Relaxed crystal structures

MgSc2O4 (Imma), relaxed in PBE:
{"group": "Imma", "cell": {"a": 6.242, "b": 6.176, "c": 8.739}, "sites": [["Mg", "4a", 0, 0, 0], ["Sc", "4d", 0.25, 0.25, 0.75], ["Sc", "4e", 0, 0.25, 0.3787], ["O", "8h", 0, 0.9832, 0.244], ["O", "8i", 0.2355, 0.25, 0.9915]]}

MgSc2O4 (Cmc21), relaxed in PBE:
{"group": "Cmc2_1", "cell": {"a": 2.988, "b": 10, "c": 10.111}, "sites": [["Sc", "4a", 0, 0.3814, 0.26], ["Sc", "4a", 0, 0.1323, 0.0671], ["Mg", "4a", 0, 0.1274, 0.4263], ["O", "4a", 0, 0.0258, 0.2466], ["O", "4a", 0, 0.2238, 0.6189], ["O", "4a", 0, 0.2285, 0.8792], ["O", "4a", 0, 0.5093, 0.9879]]}

MgSc2O4 (R3m), relaxed in PBE:
{"group": "R3m", "cell": {"a": 3.405, "c": 25.979}, "sites": [["Sc", "3a", 0, 0, 0], ["Sc", "3a", 0, 0, 0.2136], ["Mg", "3a", 0, 0, 0.7798], ["O", "3a", 0, 0, 0.2936], ["O", "3a", 0, 0, 0.7026], ["O", "3a", 0, 0, 0.1312], ["O", "3a", 0, 0, 0.876]]}

MgThO3 (Pnma), relaxed in PBE:
{"group": "Pbnm", "cell": {"a": 5.488, "b": 5.825, "c": 7.884}, "sites": [["Th", "4c", 0.9812, 0.0685, 0.25], ["Mg", "4b", 0.5, 0, 0], ["O", "4c", 0.12, 0.4534, 0.25], ["O", "8d", 0.6911, 0.3094, 0.062]]}
